Relaxed point defects in YGe2 (Cmcm)

Each is one defect in a periodic cell, named by the atoms that it adds and removes. Nearby atoms may have rearranged, and its site needn't be the most stable one. Unless it was free, the lattice is the bulk crystal's, which may come from another functional.

One Y vacancy (Ge36Y17), relaxed in r2SCAN:
53
Lattice="-5.9912 -8.3091 0 0 -16.6183 0 0 0 11.6537" pbc="T T T"
Ge -4.066 -20.949 0.971
Ge -1.991 -17.416 0.971
Y -3.974 -14.87 0.971
Ge -1.925 -12.64 0.971
Ge -4 -9.106 0.971
Ge 0 -9.109 0.971
Y -2.017 -6.561 0.971
Ge 0 -4.262 0.971
Ge -1.878 -15.809 2.849
Ge -4.113 -7.5 2.849
Y -3.986 -18.372 2.913
Ge -3.982 -12.391 2.909
Ge 0 -12.341 2.929
Y -2.006 -10.063 2.913
Ge 0 -7.522 2.91
Ge -2.009 -4.082 2.909
Y 0 -1.778 2.915
Ge -1.994 -17.379 4.84
Y -3.972 -14.859 4.83
Ge -3.997 -9.07 4.84
Y -2.019 -6.55 4.83
Ge 0 -4.259 4.848
Ge -3.996 -20.85 4.851
Y 0 -14.841 4.871
Ge -1.996 -12.541 4.851
Ge 0 -9.107 4.857
Y -3.994 -18.389 6.798
Ge -1.99 -15.828 6.798
Ge -4.011 -12.392 6.798
Ge 0 -12.381 6.798
Y -1.997 -10.08 6.798
Ge -4.001 -7.518 6.798
Ge 0 -7.495 6.798
Ge -1.981 -4.083 6.798
Y 0 -1.767 6.798
Ge -3.996 -20.85 8.745
Y 0 -14.841 8.725
Ge -1.996 -12.541 8.745
Ge 0 -9.107 8.739
Ge 0 -4.259 8.748
Ge -1.994 -17.379 8.756
Y -3.972 -14.859 8.766
Ge -3.997 -9.07 8.756
Y -2.019 -6.55 8.766
Y -3.986 -18.372 10.683
Ge -1.878 -15.809 10.747
Ge -3.982 -12.391 10.687
Ge 0 -12.341 10.667
Y -2.006 -10.063 10.683
Ge -4.113 -7.5 10.747
Ge 0 -7.522 10.686
Ge -2.009 -4.082 10.687
Y 0 -1.778 10.681

One Ge vacancy (Ge35Y18), relaxed in r2SCAN:
53
Lattice="-5.9912 -8.3091 0 0 -16.6183 0 0 0 11.6537" pbc="T T T"
Ge -3.934 -20.823 0.971
Ge -1.948 -17.467 0.971
Y -3.922 -14.851 0.971
Y 0 -14.824 0.971
Ge -2.057 -12.514 0.971
Ge -4.044 -9.157 0.971
Ge 0 -9.077 0.971
Y -2.07 -6.542 0.971
Y -4 -18.376 2.903
Ge -1.965 -15.864 2.908
Y -1.992 -10.067 2.903
Ge -4.026 -7.554 2.908
Ge 0 -7.481 2.892
Ge -3.878 -12.407 2.99
Ge 0 -12.388 2.966
Ge -2.113 -4.098 2.99
Y 0 -1.821 2.972
Ge -3.959 -20.849 4.824
Ge -2.032 -12.54 4.824
Ge 0 -9.073 4.843
Ge 0 -4.256 4.808
Ge -1.991 -17.428 4.862
Y -3.984 -14.864 4.853
Y 0 -14.834 4.873
Ge -4 -9.119 4.862
Y -2.008 -6.555 4.853
Y -4.005 -18.383 6.798
Ge -1.988 -15.842 6.798
Ge -3.914 -12.409 6.798
Ge 0 -12.382 6.798
Y -1.986 -10.074 6.798
Ge -4.003 -7.533 6.798
Ge 0 -7.512 6.798
Ge -2.078 -4.099 6.798
Y 0 -1.809 6.798
Ge -1.991 -17.428 8.734
Y -3.984 -14.864 8.743
Y 0 -14.834 8.723
Ge -4 -9.119 8.734
Y -2.008 -6.555 8.743
Ge -3.959 -20.849 8.772
Ge -2.032 -12.54 8.772
Ge 0 -9.073 8.753
Ge 0 -4.256 8.788
Ge -3.878 -12.407 10.606
Ge 0 -12.388 10.63
Ge -2.113 -4.098 10.606
Y 0 -1.821 10.624
Y -4 -18.376 10.693
Ge -1.965 -15.864 10.688
Y -1.992 -10.067 10.693
Ge -4.026 -7.554 10.688
Ge 0 -7.481 10.704
